Relaxed structures: amorphous Zr81Hf14Si5 oxynitride with 50% N

A learned potential made each cell by melting and quenching, and DFT then relaxed it at 0 K.

A cell of the glass, with its volume free (Hf5N30O31Si2Zr31), relaxed in r2SCAN+rVV10:
99
Lattice="10.901 0 0 0 10.901 0 0 0 10.901" pbc="T T T"
N 5.281 1.987 0.009
N 8.935 4.142 0.245
O 5.783 5.174 0.178
Zr 6.91 3.506 0.528
O 9.42 9.478 0.549
N 1.189 5.189 0.565
Zr 2.579 8.907 0.632
Si 3.783 2.475 0.674
Hf 10.104 5.798 0.691
Zr 7.465 8.136 0.708
Zr 1.189 0.954 0.802
N 3.437 6.896 1.01
O 0.541 7.841 1.003
N 6.962 10.084 1.145
Zr 4.917 0.071 1.413
O 8.252 1.609 1.375
N 3.123 1.165 1.61
N 8.95 7.165 1.754
N 3.977 3.768 1.852
O 0.242 2.404 1.969
Zr 1.768 3.867 1.969
O 1.305 10.101 1.996
Zr 4.776 5.85 2.07
O 6.426 7.042 2.166
O 3.824 9.49 2.285
Zr 10.366 8.671 2.522
N 7.099 4.029 2.57
Zr 9.149 2.931 2.69
O 9.84 4.888 2.726
Hf 7.679 0.075 2.891
N 5.804 1.118 3.1
Zr 8.022 6.099 3.26
O 9.748 10.577 3.265
Zr 5.335 3.114 3.614
N 1.566 4.963 3.653
O 1.021 8.312 3.926
Zr 2.681 9.549 3.964
O 4.413 5.117 4.095
O 3.87 7.734 4.133
O 8.221 1.657 4.217
N 6.85 9.727 4.198
N 9.448 7.519 4.251
Zr 10.702 4.768 4.669
N 10.343 2.775 4.753
Zr 2.721 6.14 4.82
O 8.605 4.849 4.979
Zr 10.45 0.643 5.058
O 6.556 6.951 5.096
O 1.493 0.135 5.226
Zr 5.803 0.364 5.207
N 4.256 2.164 5.278
O 6.416 3.836 5.441
Hf 7.978 8.528 5.409
N 4.05 10.181 5.459
Zr 10.893 8.116 5.774
Zr 4.911 8.309 5.918
Zr 8.388 2.758 6.033
N 9.596 9.771 6.036
O 2.263 8.021 6.067
O 0.383 6.024 6.173
Zr 4.586 3.977 6.526
Zr 7.331 5.609 6.488
Zr 3.172 1.018 6.593
N 3.003 5.316 6.705
N 6.871 1.412 6.814
N 6.521 9.367 6.849
N 8.667 7.078 6.935
N 9.666 1.379 7.134
Zr 8.11 10.722 7.49
O 8.732 4.273 7.587
O 1.579 1.698 7.774
N 5.914 5.055 7.891
Zr 2.417 7.06 7.851
N 4.377 7.775 7.935
O 0.333 7.914 7.901
N 4.006 2.738 8.016
Zr 10.023 6.085 8.001
O 4.411 0.15 8.064
Hf 0.107 0.569 8.594
O 0.245 4.298 8.71
Zr 5.727 1.686 8.774
Zr 2.186 3.455 8.824
Zr 5.388 9.408 8.904
O 9.56 10.063 8.973
Zr 5.2 6.138 9.338
N 6.942 10.787 9.267
Hf 9.432 3.254 9.395
O 3.152 5.398 9.524
O 7.568 2.451 9.579
N 9.615 6.828 9.878
N 1.917 7.609 9.866
O 6.371 7.759 9.912
Zr 10.771 8.501 9.949
O 1.239 10.343 10.14
N 10.322 1.55 10.161
O 4.216 9.745 10.609
Zr 8.417 0.243 10.666
N 2.328 2.679 10.665
Si 2.333 6.22 10.789

A cell of the glass, with its volume free (Hf5N30O29Si2Zr30), relaxed in r2SCAN+rVV10:
96
Lattice="10.7337 0 0 0 10.7337 0 0 0 10.7337" pbc="T T T"
Zr 8.097 7.352 0.139
O 4.847 9.613 0.142
N 1.151 5.404 0.213
Zr 10.134 9.615 0.282
N 8.926 5.359 0.379
N 2.022 8.246 0.415
Zr 3.198 4.884 0.542
O 10.527 2.858 0.631
Zr 2.849 10.305 0.772
N 0.837 0.287 0.919
N 3.527 1.521 1.082
Zr 6.691 10.326 1.106
N 4.259 6.755 1.381
O 6.677 8.249 1.495
Zr 0.031 6.423 1.717
O 8.924 0.01 1.813
Si 2.88 7.673 1.808
N 9.623 8.146 1.776
Zr 8.19 4.242 2.013
Zr 10.442 1.535 2.165
O 6.469 3.11 2.35
O 3.258 4.095 2.529
Zr 4.529 2.453 2.566
N 3.223 9.102 2.733
N 5.806 0.462 2.811
O 7.253 5.808 2.889
N 1.843 6.77 2.86
N 9.835 5.202 3.122
Zr 5.891 7.245 3.161
N 8.904 2.627 3.266
Hf 9.364 9.364 3.482
O 0.832 2.422 3.604
O 0.5 10.364 3.68
Hf 4.421 10.255 3.982
Zr 7.172 1.77 4.132
Zr 2.764 5.379 4.141
N 7.695 8.297 4.07
O 3.311 1.206 4.173
O 4.729 5.748 4.227
Zr 1.63 8.499 4.288
Zr 8.734 6.52 4.472
O 8.302 0.093 4.572
O 5.152 2.882 4.571
Zr 10.15 3.687 4.594
N 10.453 7.803 4.686
O 5.232 8.501 4.789
Zr 1.342 0.989 5.073
O 1.377 4.543 5.425
O 7.027 6.067 5.526
N 2.442 7.005 5.535
O 5.661 0.275 5.56
Zr 5.787 4.559 5.667
O 2.836 9.713 5.665
Zr 7.145 9.453 5.754
N 7.352 2.849 5.923
O 9.648 5.283 5.881
O 0.013 2.352 6.064
Zr 4.36 1.804 6.245
Hf 0.563 6.496 6.35
O 0.293 10.556 6.403
O 3.887 3.901 6.624
Zr 4 8.027 6.621
N 2.439 1.453 6.859
O 8.46 7.711 6.888
O 4.943 6.261 7.082
N 8.3 10.416 7.296
Zr 1.627 3.408 7.395
Zr 9.78 1.221 7.545
O 5.992 8.885 7.47
Si 6.969 2.808 7.617
N 0.778 8.148 7.57
Zr 6.914 6.61 7.67
Hf 1.911 10.128 7.814
N 6.576 4.467 7.861
N 5.496 1.883 7.998
O 0.807 5.4 8.135
Zr 9.664 8.883 8.102
N 3.266 8.488 8.441
O 8.057 1.996 8.531
N 0.05 2.789 8.635
Zr 4.509 4.59 8.588
Zr 6.88 10.631 8.725
N 0.036 10.677 8.99
N 2.738 3.239 9.215
Zr 1.583 7.169 9.347
N 2.79 0.365 9.485
N 3.477 6.061 9.542
N 6.482 6.932 9.63
N 10.036 7.699 9.829
Zr 4.319 1.804 9.905
Zr 10.423 4.5 9.911
Zr 1.152 1.642 9.998
N 8.067 9.586 10.093
Hf 4.664 7.702 10.162
O 6.269 0.997 10.48
O 4.855 3.84 10.536

A cell of the glass, with its volume free (Hf6N32O32Si2Zr32), relaxed in r2SCAN+rVV10:
104
Lattice="10.8882 0 0 0 10.8882 0 0 0 10.8882" pbc="T T T"
Zr 8.957 6.002 0.091
Zr 1.051 7.023 0.071
Hf 7.515 9.046 0.298
Zr 0.268 2.975 0.397
Hf 3.36 4.667 0.583
O 0.054 5.026 0.566
Si 9.969 0.381 0.674
O 9.236 1.885 0.928
N 8.049 4.307 0.896
Zr 5.203 0.319 1.083
N 0.752 0.687 1.149
O 7.49 7.064 1.241
O 1.18 8.719 1.44
N 9.085 10.056 1.432
Zr 6.194 5.289 1.546
O 10.197 7.103 1.458
N 2.224 6.075 1.74
O 3.297 10.171 1.774
O 6.731 1.653 1.965
Zr 3.31 8.123 1.968
N 6.279 9.667 1.959
O 3.926 1.587 2.167
N 4.415 4.254 2.238
N 4.931 6.934 2.236
O 10.795 3.485 2.486
Zr 8.523 3.267 2.673
Zr 0.315 5.582 2.694
Zr 10.395 8.911 2.722
Zr 2.063 0.706 2.847
Zr 7.542 0.03 3.341
Zr 6.361 7.923 3.396
Zr 5.192 2.617 3.456
N 6.83 4.133 3.504
Zr 3.609 5.642 3.657
O 9.267 1.671 3.931
O 2.929 7.662 3.868
N 0.961 10.058 3.87
O 9.561 4.765 4.075
N 10.868 7.334 4.085
O 1.032 1.784 4.204
O 7.761 6.77 4.213
N 9.077 9.775 4.345
N 1.532 4.96 4.353
N 6.574 1.363 4.71
N 6.338 9.587 4.651
O 3.85 1.483 4.77
Zr 0.032 3.386 4.833
O 4.383 4.091 4.856
N 5.213 6.663 4.861
Hf 10.458 0.37 5.071
Zr 1.522 8.459 5.077
Zr 6.382 5.027 5.353
Zr 9.375 6.565 5.353
Zr 5.102 0.091 5.637
O 3.444 9.525 5.754
Si 1.509 5.431 6.001
Zr 7.955 9.63 6.188
O 2.625 6.58 6.294
Zr 3.91 2.865 6.521
N 9.715 2.872 6.511
O 8.055 5.306 6.544
Zr 4.481 7.644 6.464
O 0.997 0.801 6.607
Zr 7.67 1.987 6.634
O 1.872 3.899 6.623
N 9.205 0.266 6.835
N 5.923 3.378 6.798
N 0.029 5.744 6.808
N 0.869 8.937 6.942
N 8.803 7.905 6.979
O 6.604 0.24 7.201
O 6.17 8.749 7.17
N 4.05 0.871 7.543
Hf 2.357 10.377 7.468
N 5.318 6.26 7.852
Zr 9.354 4.339 7.996
Zr 10.603 1.254 8.175
Zr 10.521 7.883 8.169
Zr 7.234 7.233 8.322
O 3.715 8.853 8.304
N 3.669 3.603 8.441
N 7.856 2.798 8.66
Zr 5.858 4.08 8.846
Zr 1.696 4.309 8.757
Zr 5.51 10.142 8.793
N 1.686 0.524 9.173
N 10.814 3.23 9.151
O 7.837 5.435 9.19
O 10.582 6.178 9.391
Hf 3.55 1.833 9.511
Zr 4.387 7.088 9.595
O 2.444 5.889 9.782
O 8.707 7.945 9.781
N 6.04 8.292 9.795
O 0.678 8.712 9.789
O 9.812 0.431 9.92
N 5.446 2.418 10.268
O 4.038 10.779 10.289
N 6.81 10.861 10.326
Hf 7.462 1.931 10.477
N 5.115 5.363 10.592
N 2.217 3.14 10.672
O 3.028 8.153 10.805
Zr 1.945 10.085 10.75

A cell of the glass, with its volume free (Hf5N30O31Si2Zr31), relaxed in r2SCAN+rVV10:
99
Lattice="10.8243 0 0 0 10.8243 0 0 0 10.8243" pbc="T T T"
N 4.122 2.142 0.001
Zr 6.627 6.649 0.427
O 4.839 9.925 0.654
N 1.804 10.589 0.706
N 10.253 8.55 0.796
Zr 7.329 3.049 0.893
O 10.786 5.227 1.03
N 2.311 7.504 1.101
O 0.89 2.48 1.173
O 9.497 0.589 1.334
Zr 4.392 4.204 1.366
O 7.166 8.874 1.511
Zr 2.676 1.467 1.69
Hf 1.13 9.032 1.855
O 9.029 3.273 1.953
O 5.087 6.155 2.04
O 7.902 6.182 2.242
N 6.034 3.633 2.501
Zr 5.647 10.151 2.538
Zr 10.309 1.77 2.709
N 3.252 3.263 2.833
O 6.701 1.176 2.937
Zr 9.814 5.002 2.86
Zr 3.504 7.382 2.86
N 4.059 0.592 2.995
Zr 8.505 8.249 3.166
O 1.33 1.015 3.492
O 10.264 9.352 3.57
Zr 6.544 5.298 3.716
N 2.047 8.743 3.657
N 4.685 8.841 3.717
Zr 5.013 2.318 3.891
N 0.019 3.571 3.911
N 9.962 6.705 4.01
O 2.944 6.097 4.202
N 7.346 9.869 4.201
Si 7.454 0.762 4.395
N 9.073 1.329 4.439
Hf 3.065 10.362 4.535
Zr 1.951 2.94 4.612
O 8.211 4.471 4.656
N 7.242 7.136 4.655
Zr 0.604 7.807 4.846
N 5.203 4.416 5.195
N 3.425 1.609 5.434
Hf 6.028 8.634 5.353
N 6.363 1.577 5.53
Zr 10.254 10.583 5.515
Zr 9.59 3.084 5.665
Zr 3.703 5.665 6.022
Zr 8.747 6.448 6.003
O 1.415 10.02 6.043
O 0.493 1.938 6.063
O 2.111 4.28 6.097
O 4.278 9.861 6.14
N 9.943 8.475 6.214
O 1.716 6.988 6.442
O 10.216 5.001 6.451
O 4.858 7.258 6.631
Zr 6.44 3.457 6.687
Zr 4.567 0.861 6.967
N 6.815 9.202 7.135
N 9.453 0.304 7.249
O 7.122 5.368 7.23
N 8.357 3.061 7.434
Zr 0.984 5.252 7.719
Zr 1.552 8.6 7.802
Zr 8.635 9.048 7.885
Zr 0.96 1.288 7.961
O 8.885 6.947 8.025
O 3.23 5.286 8.136
N 5.297 2.616 8.259
Zr 5.293 8.353 8.347
N 2.931 1.1 8.425
N 1.282 3.321 8.748
Zr 8.539 1.506 8.826
Zr 8.192 5.017 8.926
N 3.26 8.671 8.901
O 0.845 10.143 8.918
Zr 3.316 3.369 9.081
N 1.092 7.001 9.083
N 5.274 10.722 9.072
O 10.273 5.057 9.191
O 10.47 1.535 9.599
O 6.915 8.281 9.648
N 8.651 10.282 9.612
Si 5.395 1.564 9.698
Hf 3.275 10.431 9.947
O 4.963 6.909 9.95
O 8.787 3.29 10.136
Zr 2.96 6.766 10.109
N 6.909 1.416 10.453
Zr 0.006 3.465 10.469
O 8.471 6.396 10.479
Zr 10.441 6.793 10.601
Hf 6.847 10.04 10.573
O 3.027 4.732 10.693
N 6.472 4.651 10.684
Zr 10.366 10.442 10.659

A cell of the glass, with its volume free (Hf5N30O29Si2Zr30), relaxed in r2SCAN+rVV10:
96
Lattice="10.7918 0 0 0 10.7918 0 0 0 10.7918" pbc="T T T"
N 6.783 5.015 0.199
O 5.793 10.454 0.257
Zr 2.124 1.285 0.394
Zr 2.532 4.898 0.7
Zr 4.717 8.71 0.847
Zr 9.515 0.644 0.981
O 5.586 2.386 0.976
Zr 1.524 8.049 1.207
Hf 8.396 3.889 1.407
N 8.118 9.946 1.463
O 3.353 10.641 1.45
N 2.622 3.008 1.575
Si 5.96 5.66 1.589
N 4.288 5.245 1.67
Hf 8.204 7.854 1.723
N 0.526 1.273 1.807
Zr 6.427 0.684 1.92
N 1.334 6.038 1.988
N 6.173 7.352 1.965
O 8.704 5.842 2.091
N 8.232 1.782 2.354
Zr 4.566 3.281 2.553
O 10.121 3.842 2.741
N 6.55 4.388 2.652
O 1.052 9.428 2.671
N 3.469 8.09 2.815
O 9.784 7.839 3.042
Zr 1.232 2.636 3.148
O 5.55 9.953 3.135
Zr 10.32 5.851 3.396
Zr 2.781 10.163 3.37
O 5.398 1.698 3.54
Zr 2.744 6.171 3.652
O 2.976 4.068 3.956
Zr 5.241 8.056 4.096
Zr 9.03 1.682 4.224
N 2.524 1.297 4.296
Zr 7.093 4.911 4.505
Zr 10.697 8.94 4.525
O 10.315 0.136 4.598
N 1.094 6.777 4.763
O 6.876 6.959 4.76
Zr 5.742 0.291 5.076
N 0.128 2.652 5.13
O 8.083 3.254 5.223
N 9.181 5.629 5.241
O 3.967 6.73 5.217
N 7.693 0.606 5.369
N 1.767 9.496 5.448
N 5.526 4.193 5.577
Zr 3.592 2.945 5.66
N 4.976 9.289 5.715
Zr 1.194 0.785 5.927
N 9.266 8.813 6.039
Zr 9.837 3.875 6.27
Hf 8.267 7.151 6.361
Hf 2.124 7.696 6.367
N 5.064 1.629 6.465
N 3.08 4.477 6.939
Zr 6.772 2.81 7.04
Zr 8.708 10.625 6.985
Zr 4.83 5.544 7.088
N 2.443 1.834 7.197
O 6.395 7.063 7.369
N 8.861 2.34 7.544
O 0.032 10.74 7.523
N 3.599 7.327 7.842
Zr 5.214 8.843 7.794
O 0.743 7.734 7.914
O 0.038 4.319 8.028
N 7.117 9.921 8.024
N 6.466 4.473 8.211
O 8.856 6.432 8.2
Hf 4.172 1.214 8.295
Zr 2.069 3.545 8.416
O 3.923 10.135 8.663
O 6.029 1.939 8.888
Zr 0.303 9.485 9.104
Zr 9.757 2.908 9.284
Zr 10.618 6.167 9.319
O 4.496 5.526 9.448
Zr 7 6.367 9.376
Si 3.233 6.655 9.357
N 1.874 5.529 9.555
N 3.477 2.672 9.73
O 0.737 2.147 9.758
O 9.411 10.398 9.83
N 5.831 8.099 9.861
Zr 5.475 3.569 9.954
Zr 7.361 9.57 10.043
O 9.658 4.691 10.448
O 8.296 7.658 10.541
O 0.11 7.799 10.527
O 1.419 10.17 10.504
O 8.592 2.267 10.768
N 3.132 7.616 10.777

A cell of the glass, with its volume free (Hf6N32O32Si2Zr32), relaxed in r2SCAN+rVV10:
104
Lattice="11.0497 0 0 0 11.0497 0 0 0 11.0497" pbc="T T T"
N 5.655 10.57 0.009
Si 0.945 1.952 0.106
N 5.172 3.766 0.113
O 10.753 0.924 0.481
Zr 5.688 1.816 0.738
Zr 5.982 5.656 0.687
Zr 7.309 9.394 0.708
Zr 9.007 6.44 0.912
O 3.733 1.243 1.111
O 9.387 8.47 1.095
Zr 10.786 9.992 1.099
Zr 2.977 7.454 1.288
N 10.591 5.115 1.393
Zr 3.349 4.075 1.491
N 2.035 5.613 1.54
N 1.471 2.657 1.578
O 8.952 2.701 1.56
O 7.58 5.213 1.828
O 0.96 8.195 1.975
N 8.578 10.632 1.988
O 1.331 10.718 2.163
Zr 10.661 3.308 2.419
N 4.804 5.47 2.373
O 6.845 8.382 2.507
O 6.38 2.16 2.589
Hf 2.435 1.225 2.911
Zr 0.529 6.35 2.911
Zr 8.254 1.322 3.03
N 9.551 6.905 3.072
N 3.322 7.823 3.305
Hf 8.853 8.841 3.302
O 3.662 10.692 3.329
O 3.523 2.971 3.397
Zr 6.09 4.154 3.535
O 10.244 1.643 3.567
Zr 1.681 9.386 3.817
Zr 5.415 7.561 3.868
O 10.838 4.58 4.004
O 8.124 3.645 4.21
N 10.585 9.669 4.297
Zr 8.674 5.706 4.483
N 6.65 5.896 4.548
N 1.543 0.793 4.797
O 0.907 7.495 4.768
Si 4.214 10.472 4.839
N 8.104 0.778 5.026
N 5.569 9.519 4.978
N 8.203 8.319 5.163
Zr 10.473 0.512 5.321
N 5.414 3.66 5.431
Zr 3.504 3.08 5.539
N 2.273 4.801 5.55
O 4.181 0.868 5.679
Zr 2.661 6.812 5.664
N 2.974 9.525 5.689
N 4.677 7.033 5.754
Zr 7.335 10.063 5.949
Hf 0.271 4.417 6.014
Zr 8.007 2.651 6.134
N 9.988 5.975 6.144
Zr 10.107 8.145 6.113
N 10.145 2.64 6.405
Hf 5.82 5.395 6.512
Zr 2.343 0.267 6.749
O 9.337 10.194 6.742
Zr 4.525 8.655 7.084
O 0.439 0.345 7.346
N 7.583 4.618 7.295
N 2.317 2.375 7.386
N 7.001 1.791 7.704
N 2.852 7.3 7.741
O 0.326 8.755 7.697
N 6.252 9.646 7.755
N 8.922 7.648 8.009
O 0.166 4.541 8.067
Zr 0.186 2.291 8.187
N 4.664 4.301 8.164
Zr 9.318 5.586 8.211
O 5.499 6.945 8.294
O 3.136 10.059 8.499
Zr 9.899 10.067 8.698
Zr 6.651 3.39 8.926
Zr 7.23 8.062 8.941
O 9.741 1.079 9.042
Hf 3.436 2.867 9.023
Zr 6.603 0.231 9.108
Hf 3.742 6.026 9.142
Zr 1.751 8.544 9.109
O 4.677 1.34 9.366
O 8.493 4.065 9.697
N 8.114 9.89 9.797
O 2.048 1.313 10.121
O 10.101 6.2 10.119
O 1.884 6.799 10.127
N 0.115 3.111 10.23
O 2.685 4.343 10.187
O 0.191 9.586 10.215
N 7.186 1.831 10.411
Zr 9.128 2.322 10.629
Zr 3.655 10.866 10.593
Zr 0.69 5.139 10.701
O 4.389 6.776 10.903
N 7.247 7.248 10.884
O 2.79 9.14 11.026
